Relaxed structures: amorphous Si60Al40 oxynitride with 5% N

A learned potential made each cell by melting and quenching, and DFT then relaxed it at 0 K.

A cell of the glass, with its volume free (Al15N3O62Si22), relaxed in r2SCAN+rVV10:
102
Lattice="11.1275 0 0 0 11.1275 0 0 0 11.1275" pbc="T T T"
Si 1.016 0.981 0.537
O 1.428 8.073 0.547
O 7.019 9.048 0.453
Si 9.401 5.338 0.604
N 4.33 9.471 0.558
O 7.536 2.669 0.866
O 10.335 6.605 1.026
Si 7.209 10.536 1.023
O 1.883 2.092 1.281
O 4.282 1.135 1.413
O 10.972 0.538 1.561
Si 0.231 7.668 1.601
O 3.86 3.755 1.724
Si 4.43 10.682 1.743
O 8.602 10.748 1.741
O 8.979 4.542 1.966
O 10.638 9.049 1.983
Si 3.304 2.297 2.075
Si 7.767 3.464 2.255
Si 10.098 10.529 2.291
O 6.053 10.553 2.357
O 6.498 4.314 2.676
Al 4.876 4.714 2.708
O 1.047 6.971 2.794
O 3.382 10.375 2.887
O 4.548 6.382 3.173
O 8.099 2.496 3.624
O 3.139 2.14 3.679
O 10.018 10.644 3.918
Al 6.422 9.916 4.012
O 7.867 8.959 4.139
Si 1.376 7.35 4.307
O 1.819 8.834 4.511
Al 3.163 9.895 4.513
O 4.36 4.387 4.595
O 7.548 0.138 4.75
Si 4.256 6.033 4.718
O 4.93 9.261 4.749
Si 8.802 10.082 4.837
O 2.603 6.356 4.939
Si 7.635 1.842 5.043
Al 3.335 3.055 5.132
O 0.219 6.694 5.23
O 2.742 0.009 5.602
O 6.163 2.122 5.573
O 1.952 3.837 5.887
O 8.087 5.369 5.856
N 5.248 6.641 5.936
Al 1.384 5.544 6.126
Al 9.7 5.882 6.106
Si 5.019 8.292 6.194
O 8.656 1.933 6.345
O 9.222 9.809 6.337
O 10.928 4.703 6.487
O 3.743 2.111 6.699
Al 6.675 5.611 6.819
O 3.602 8.722 6.819
Si 2.686 0.845 6.916
O 6.288 8.979 6.902
Al 0.655 3.314 7.095
O 1.242 1.632 7.204
Al 5.512 1.984 7.214
O 9.684 7.124 7.244
O 5.975 3.972 7.434
O 5.266 0.242 7.493
O 2.161 6.008 7.646
O 0.683 8.777 7.616
Si 9.144 1.831 7.937
Al 2.343 9.104 7.926
Si 9.135 10.191 7.932
Si 6.135 10.143 8.042
N 10.067 0.414 8.195
O 10.322 2.948 8.165
O 2.312 10.95 8.218
Si 10.583 7.903 8.272
O 7.632 10.677 8.269
O 6.924 6.307 8.429
Al 0.66 0.644 8.637
O 1.317 3.837 8.764
O 3.842 4.235 8.777
Si 2.462 5.01 8.882
O 9.563 9.011 8.924
Si 5.372 3.883 8.961
O 8.117 2.188 9.102
O 5.565 2.282 9.209
O 5.525 9.404 9.325
O 0.004 6.978 9.455
O 2.592 8.49 9.551
Al 11.048 3.345 9.744
Si 6.801 6.085 10.011
Al 1.539 7.163 10.138
O 0.492 1.662 10.208
O 6.11 4.594 10.191
O 2.369 5.695 10.316
Al 7.008 2.012 10.447
O 5.693 7.124 10.637
O 10.266 4.317 10.842
Si 5.61 8.734 10.798
O 8.155 5.984 10.896
O 6.721 0.4 11.034
Al 2.618 9.339 11.102
O 1.747 10.815 11.074

A cell of the glass, with its volume free (Al15N3O62Si22), relaxed in r2SCAN+rVV10:
102
Lattice="11.0253 0 0 0 11.0253 0 0 0 11.0253" pbc="T T T"
O 6.675 0.626 0.043
O 7.036 7.268 0.024
Si 4.722 5.068 0.051
O 4.395 6.725 0.142
Al 10.903 8.586 0.155
Al 4.899 11.011 0.169
O 3.383 4.255 0.377
Al 2.472 7.155 0.365
O 10.606 10.319 0.364
Si 8.479 6.597 0.455
O 0.258 1.452 0.629
Si 5.613 7.82 0.567
Si 10.942 3.105 0.715
O 3.416 0.535 0.901
O 5.847 4.788 1.117
O 9.535 7.761 1.06
O 1.379 8.403 1.138
O 9.519 3.257 1.376
Si 7.146 0.059 1.607
O 1.069 3.84 1.584
O 7.852 9.653 1.617
Si 2.488 4.579 1.74
Si 10.929 0.131 1.842
O 8.182 5.726 1.775
O 2.462 6.168 1.839
O 5.562 10.783 1.942
O 5.48 8.019 2.125
Si 6.877 4.899 2.336
Si 3.032 0.211 2.409
O 7.962 1.09 2.404
O 1.435 10.841 2.393
Al 8.99 8.729 2.52
O 10.509 9.606 2.701
Al 8.678 2.631 2.764
O 7.183 3.499 2.942
Al 1.324 9.02 2.871
O 10.415 1.117 3.031
O 3.238 3.912 3.014
Al 5.118 9.418 3.048
O 3.365 9.705 2.995
O 3.403 1.323 3.511
O 6.311 5.899 3.489
Si 2.808 2.753 4.04
O 8.225 7.945 4.035
O 1.223 2.591 4.142
N 9.528 3.031 4.345
O 1.1 8.12 4.344
O 6.251 9.761 4.284
Si 10.785 1.945 4.441
Si 7.289 6.393 4.651
O 8.158 5.194 5.195
Si 7.18 8.834 5.169
O 3.354 3.164 5.512
Si 8.727 3.701 5.631
O 0.458 5.902 5.572
N 6.545 7.375 5.749
Si 0.533 7.524 5.72
O 3.904 8.44 5.695
O 10.87 1.173 5.837
O 1.704 10.312 5.901
O 7.658 2.61 6.228
O 10.236 8.1 6.435
Si 2.691 9.187 6.426
O 7.641 9.659 6.478
Al 5.034 7.527 6.69
O 9.72 4.152 6.842
Si 0.081 4.974 6.873
Al 0.922 0.479 6.981
O 5.264 1.415 7.025
Si 2.618 3.098 6.952
O 1.197 3.806 6.976
O 1.715 7.915 6.996
Si 6.452 2.482 7.295
O 5.932 4.027 7.272
O 2.472 1.499 7.351
O 4.343 6.171 7.483
O 3.411 9.953 7.691
Al 3.978 0.646 7.884
Si 7.246 9.151 7.996
O 3.501 3.744 8.128
Si 4.767 4.758 8.09
Al 9.889 7.612 8.109
O 5.632 8.625 8.082
N 0.031 6.071 8.172
O 8.254 8.012 8.471
O 0.437 0.242 8.617
O 6.977 2.097 8.804
Al 1.401 7.37 8.842
O 7.306 10.468 8.905
Al 4.207 9.253 9.188
O 10.954 8.351 9.419
O 4.424 0.08 9.488
Si 7.567 0.855 9.635
O 5.289 4.852 9.613
O 2.834 8.155 9.653
Al 10.899 5.309 9.856
O 9.065 1.085 10.038
Al 10.701 0.591 10.09
O 0.023 3.632 10.221
O 9.32 5.921 10.327
O 1.307 6.29 10.362
O 5.1 9.169 10.806

A cell of the glass, with its volume free (Al14N4O59Si22), relaxed in r2SCAN+rVV10:
99
Lattice="10.8522 0 0 0 10.8522 0 0 0 10.8522" pbc="T T T"
O 4.957 0.719 0.22
Si 7.938 0.678 0.188
O 9.497 1.106 0.154
O 1.261 9.681 0.22
Si 3.278 6.131 0.368
O 2.009 5.106 0.477
Si 6.158 3.129 0.581
O 7.14 4.575 0.553
Al 9.674 6.768 0.569
O 7.215 1.949 0.867
Si 0.682 4.399 0.994
O 9.816 8.611 1.049
O 7.541 10.191 0.978
O 8.022 6.993 1.249
O 3.749 9.582 1.173
Si 4.425 0.141 1.639
O 10.383 5.441 1.576
Al 8.111 8.733 1.574
O 3.729 6.297 1.923
O 0.928 3.169 1.987
O 5.354 3.284 1.979
Al 7.216 5.654 2.08
O 3.238 1.08 2.329
N 5.58 0.329 2.926
O 6.032 6.557 2.922
O 10.176 1.208 3.068
Si 0.312 2.501 3.307
Si 4.491 6.662 3.29
O 7.694 9.004 3.297
Al 5.474 2.207 3.363
O 8.127 4.859 3.392
Al 10.327 5.517 3.476
O 1.157 5.87 3.64
O 9.598 7.138 3.638
Si 2.866 1.076 3.905
Si 6.677 10.336 3.907
O 4.092 8.138 3.953
O 7.876 0.556 4.228
O 1.509 1.863 4.202
N 10.426 3.728 4.19
Si 9.482 0.457 4.335
Si 8.945 8.397 4.33
O 2.785 10.397 4.396
O 6.389 3.127 4.506
O 9.889 9.738 4.453
O 3.947 2.25 4.563
N 4.07 5.548 4.621
Si 7.438 4.3 4.793
Al 2.201 6.18 4.913
Si 3.153 8.964 5.087
O 6.08 9.714 5.233
Al 3.724 3.839 5.461
O 6.706 5.54 5.533
O 2.087 7.83 5.492
O 9.956 1.405 5.621
Si 9.908 3.082 5.627
O 8.173 7.998 5.654
O 8.499 3.776 5.944
O 2.122 4.612 5.942
Si 5.196 5.804 5.994
O 3.833 9.557 6.535
O 4.91 7.202 6.614
Al 5.474 8.846 6.624
O 0.181 3.151 6.888
O 1.648 0.311 7.014
O 4.687 4.499 6.95
Si 8.143 8.485 7.2
O 8.741 10.005 7.181
Si 1.241 4.401 7.312
Al 0.357 1.305 7.478
O 0.35 5.657 7.678
O 6.685 8.679 7.819
Al 3.081 10.653 7.854
O 9.096 7.503 7.961
O 9.551 1.296 8.171
O 4.095 1.13 8.421
O 2.268 3.926 8.419
Si 8.868 10.757 8.593
Al 10.193 6.539 8.744
O 6.765 5.241 8.815
Al 5.135 4.597 8.937
O 0.751 1.744 9.139
O 3.137 9.658 9.281
O 7.567 0.278 9.471
O 8.598 3.329 9.5
O 9.92 9.813 9.452
Al 9.971 2.271 9.792
Al 1.771 2.961 9.773
Si 7.886 4.699 9.805
Si 4.358 1.725 9.903
N 5.446 3.046 9.902
O 9.124 5.777 10
O 4.277 5.582 10.106
O 0.027 7.446 10.128
O 0.216 3.666 10.477
O 3.017 2.258 10.635
Si 10.733 9.058 10.594
Si 2.796 9.161 10.748
O 2.724 7.559 10.765

A cell of the glass, with its volume free (Al15N3O62Si22), relaxed in r2SCAN+rVV10:
102
Lattice="10.9961 0 0 0 10.9961 0 0 0 10.9961" pbc="T T T"
O 2.124 3.421 0.18
O 9.503 9.971 0.412
Al 1.572 1.849 0.461
Al 7.617 10.062 0.5
O 9.997 2.225 0.63
O 7.451 2.852 0.627
O 1.348 5.87 0.552
Si 8.971 3.507 0.719
O 5.731 6.468 0.82
Al 1.327 7.495 1.041
Si 2.048 4.631 1.205
O 6.92 0.281 1.508
Si 6.743 1.833 1.74
O 2.991 7.548 1.734
Al 3.629 9.202 1.676
O 2.153 10.188 1.689
O 9.092 4.57 1.918
O 3.613 4.875 1.911
Al 4.458 6.515 1.949
O 10.964 8.153 1.873
Si 9.92 9.35 1.868
O 5.174 2.232 2.039
O 5.252 8.933 2.172
O 8.403 9.035 2.332
O 1.513 1.572 2.37
O 1.122 4.097 2.451
O 10.625 10.643 2.604
Si 1.181 10.947 2.759
Al 4.59 3.632 2.854
O 7.68 2.183 3.063
Al 9.158 5.603 3.322
Si 1.46 2.885 3.418
O 6.125 4.341 3.385
O 10.769 6.148 3.722
O 4.983 6.865 3.68
Si 5.111 8.547 3.733
O 3.578 9.116 3.911
O 2.998 3.273 3.991
Si 7.304 3.394 4.022
O 8.061 6.797 3.972
Al 7.95 8.533 3.986
O 1.651 10.723 4.257
O 8.629 4.272 4.521
O 0.481 2.594 4.621
O 6.354 8.959 4.584
O 2.077 5.751 4.876
Si 0.704 6.651 4.899
O 1.27 8.179 4.902
Si 2.332 9.405 4.944
O 8.914 9.521 5.016
Al 5.551 6.224 5.318
O 6.63 2.749 5.375
Si 2.888 4.442 5.372
N 4.51 4.672 5.541
Si 5.793 3.849 6.238
O 10.712 6.447 6.239
Si 0.513 2.864 6.279
Al 8.795 4.691 6.295
O 6.928 5.112 6.274
O 2.973 9.849 6.294
O 1.904 3.749 6.436
O 4.912 7.351 6.407
O 10.126 3.611 6.647
Si 9.092 9.629 6.582
O 10.615 9.968 6.92
O 0.829 1.52 7.044
O 8.818 8.127 7.234
O 8.111 10.682 7.41
O 5.352 3.225 7.614
Si 9.981 7.076 7.557
Al 3.278 10.473 7.831
Al 0.351 0.142 7.927
O 9.081 5.691 7.991
Al 4.38 7.609 8.004
O 3.711 1.084 8.298
O 2.642 7.508 8.331
O 7.48 2.069 8.454
O 4.592 9.385 8.478
Si 8.32 0.701 8.645
O 0.026 7.608 8.644
N 1.69 10.098 8.759
O 9.981 0.849 8.902
Si 6.276 3.072 8.926
Si 1.453 8.363 8.96
O 6.977 4.496 9.122
O 5.323 6.901 9.267
Si 8.311 5.304 9.473
Si 4.262 1.361 9.78
O 5.124 2.719 10.016
Si 5.158 9.677 10.016
O 5.427 0.266 10.058
O 8.071 0.308 10.186
O 7.871 6.652 10.205
O 9.273 4.352 10.321
Si 6.324 7.192 10.495
O 1.401 8.532 10.619
N 6.502 8.891 10.608
Al 2.053 10.316 10.651
Al 9.882 0.652 10.756
O 3.021 1.017 10.808
O 3.768 9.509 10.917
O 0.656 0.453 10.964

A cell of the glass, with its volume free (Al15N3O62Si22), relaxed in r2SCAN+rVV10:
102
Lattice="11.1765 0 0 0 11.1765 0 0 0 11.1765" pbc="T T T"
Al 3.131 7.456 0.216
Si 0.107 6.765 0.329
Al 2.966 2.871 0.541
O 3.574 1.077 0.632
O 6.31 3.217 0.651
O 11.071 5.114 0.736
O 10.019 7.653 0.717
O 7.826 0.948 0.806
O 1.504 7.315 0.816
Al 8.555 8.537 0.801
O 9.267 3.406 0.992
O 3.894 4.303 1.056
Al 7.736 2.572 1.318
O 3.864 6.836 1.782
Al 10.347 4.27 2.205
O 2.344 2.237 2.259
O 8.294 9.237 2.335
Al 3.872 1.229 2.423
Al 3.489 5.213 2.519
O 9.565 5.614 2.883
O 4.19 10.789 2.875
O 7.433 3.042 3.015
O 4.765 2.524 3.104
O 6.585 7.513 3.078
O 0.059 3.182 3.195
Al 4.931 7.235 3.191
Si 1.617 2.975 3.545
O 2.315 4.453 3.519
O 4.985 5.367 3.491
Al 5.753 3.796 3.592
Si 7.72 8.502 3.643
O 6.685 0.791 4.037
O 4.002 8.406 4.089
Si 3.703 9.974 4.163
Si 7.487 2.128 4.395
Si 9.544 6.195 4.373
O 8.855 7.661 4.438
O 2.16 10.452 4.408
O 7.053 9.513 4.748
O 1.909 1.892 4.796
O 8.924 1.899 4.965
O 10.994 6.208 5.05
O 6.614 3.363 5.209
O 8.584 5.121 5.161
Si 6.341 10.868 5.199
Si 1.458 0.391 5.368
O 11.024 0.47 5.397
O 4.659 10.646 5.416
Si 9.977 1.462 6.137
Si 7.436 4.577 6.114
O 6.306 5.724 6.261
N 6.569 0.503 6.646
Al 0.387 6.71 6.58
O 10.612 2.827 6.686
O 0.468 8.454 6.666
O 1.821 10.848 6.836
Al 4.827 0.3 7.251
O 9.19 0.627 7.279
O 8.108 3.927 7.41
O 1.854 6.318 7.404
O 4.341 7.143 7.536
O 4.117 1.789 7.556
O 10.325 5.735 7.626
Si 5.476 5.996 7.64
Si 1.139 9.547 7.58
Al 9.846 3.992 7.686
Si 7.723 0.113 7.791
O 7.626 9.712 8.005
O 4.825 4.613 8.062
O 2.048 3.517 8.328
Si 2.914 7.028 8.33
O 4.785 10.086 8.326
Al 3.793 3.243 8.38
O 2.48 8.776 8.42
O 6.647 6.614 8.636
O 0.528 1.242 8.701
O 9.272 7.864 8.754
O 0.122 9.932 8.784
Si 9.876 6.457 9.056
Si 0.992 2.722 9.201
O 7.449 0.768 9.294
O 10.679 3.568 9.32
Al 7.908 8.708 9.319
Si 3.626 9.756 9.359
O 2.903 0.007 9.558
Si 0.02 0.069 9.712
N 8.765 5.414 9.924
O 0.095 6.544 9.875
O 3.118 6.567 9.851
Si 7.224 6.139 10.091
O 4.219 3.217 10.174
O 9.818 0.605 10.297
Si 8.274 0.291 10.616
N 1.609 2.332 10.723
O 3.81 8.959 10.735
O 8.265 9.823 10.724
Al 9.909 4.271 10.772
O 5.927 5.46 10.785
O 7.428 7.62 10.794
Si 2.255 0.726 10.852
Si 5.192 4.078 11.139
O 0.942 10.964 11.068

A cell of the glass, with its volume free (Al15N3O62Si22), relaxed in r2SCAN+rVV10:
102
Lattice="11.1411 0 0 0 11.1411 0 0 0 11.1411" pbc="T T T"
Si 5.655 0.922 0.04
O 9.056 6.274 0.209
O 10.024 8.653 0.336
O 9.525 2.398 0.462
Al 1.299 9.63 0.596
O 1.881 2.658 0.716
O 6.147 6.062 0.717
O 7.452 8.415 0.67
Al 0.206 3.112 0.829
O 4.131 4.194 0.968
Si 3.452 2.715 1.051
Al 5.856 7.792 1.077
Al 9.672 10.161 1.158
Si 1.08 6.743 1.422
O 1.742 8.185 1.362
O 5.703 0.206 1.478
O 10.643 4.504 1.562
Si 5.269 5.123 1.647
Si 9.652 5.729 1.584
O 0.26 10.668 1.589
O 8.77 0.469 2.01
Si 9.254 2.046 2.041
O 10.724 6.892 2.262
O 5.258 8.964 2.268
O 10.872 2.069 2.395
O 1.949 5.776 2.367
O 3.66 2.169 2.55
O 8.423 5.498 2.545
O 4.51 6.322 2.484
O 6.124 4.227 2.713
Si 5.541 10.442 2.848
O 9.536 9.37 2.89
Al 0.329 0.535 3.042
O 8.296 2.908 2.987
Si 7.6 4.371 3.331
Si 3.202 6.06 3.377
Al 8.539 10.65 3.538
O 1.857 0.548 3.717
Al 10.329 8.005 3.709
O 4.396 0.026 3.783
Si 3.307 1.234 3.821
O 6.885 10.513 3.765
O 3.512 4.731 4.229
O 9.953 0.412 4.253
O 2.972 7.339 4.297
O 8.99 7.293 4.487
O 7.65 4.954 4.848
O 0.564 8.177 4.77
O 10.185 2.982 4.94
O 3.224 2.287 5.108
O 1.228 4.259 5.244
Si 2.816 3.839 5.377
Si 10.069 1.475 5.517
Si 8.518 6.207 5.527
Si 2.005 7.899 5.461
Si 10.93 4.038 5.916
O 2.728 9.231 6.047
O 9.915 5.329 6.098
O 0.313 1.07 6.187
O 8.73 1.447 6.395
O 2.058 6.808 6.692
O 3.224 4.393 6.855
N 8.05 6.738 7.047
O 4.656 10.914 7.071
Si 3.466 9.882 7.339
O 11.028 3.477 7.409
Al 0.505 0.065 7.53
O 7.037 9.469 7.647
Si 8.122 2.198 7.72
O 8.082 3.799 7.676
Si 2.726 5.705 7.695
Al 8.955 5.315 7.828
O 10.362 10.191 7.903
O 2.188 10.747 7.992
Al 6.1 10.878 8.05
O 6.88 1.294 8.134
Si 7.575 8.01 8.135
O 3.962 6.206 8.614
N 3.924 8.907 8.642
O 1.605 5.297 8.763
Al 10.936 2.635 8.88
O 6.288 7.299 8.9
O 9.268 1.972 8.952
O 10.153 5.66 8.996
O 0.745 1.211 9.053
Si 4.732 7.512 9.154
N 8.767 8.236 9.328
Al 10.018 9.609 9.502
Al 1.753 11.08 9.683
Si 0.357 5.314 9.758
O 5.462 10.894 9.968
O 0.616 9.814 10.124
O 0.166 3.72 10.218
Al 4.198 9.679 10.296
Al 8.621 1.339 10.478
O 9.272 10.881 10.654
O 4.683 8.042 10.811
O 7.012 1.704 10.915
Si 8.687 7.822 10.948
O 2.795 10.496 11.012
O 4.3 1.819 11.113
O 0.778 6.19 11.068
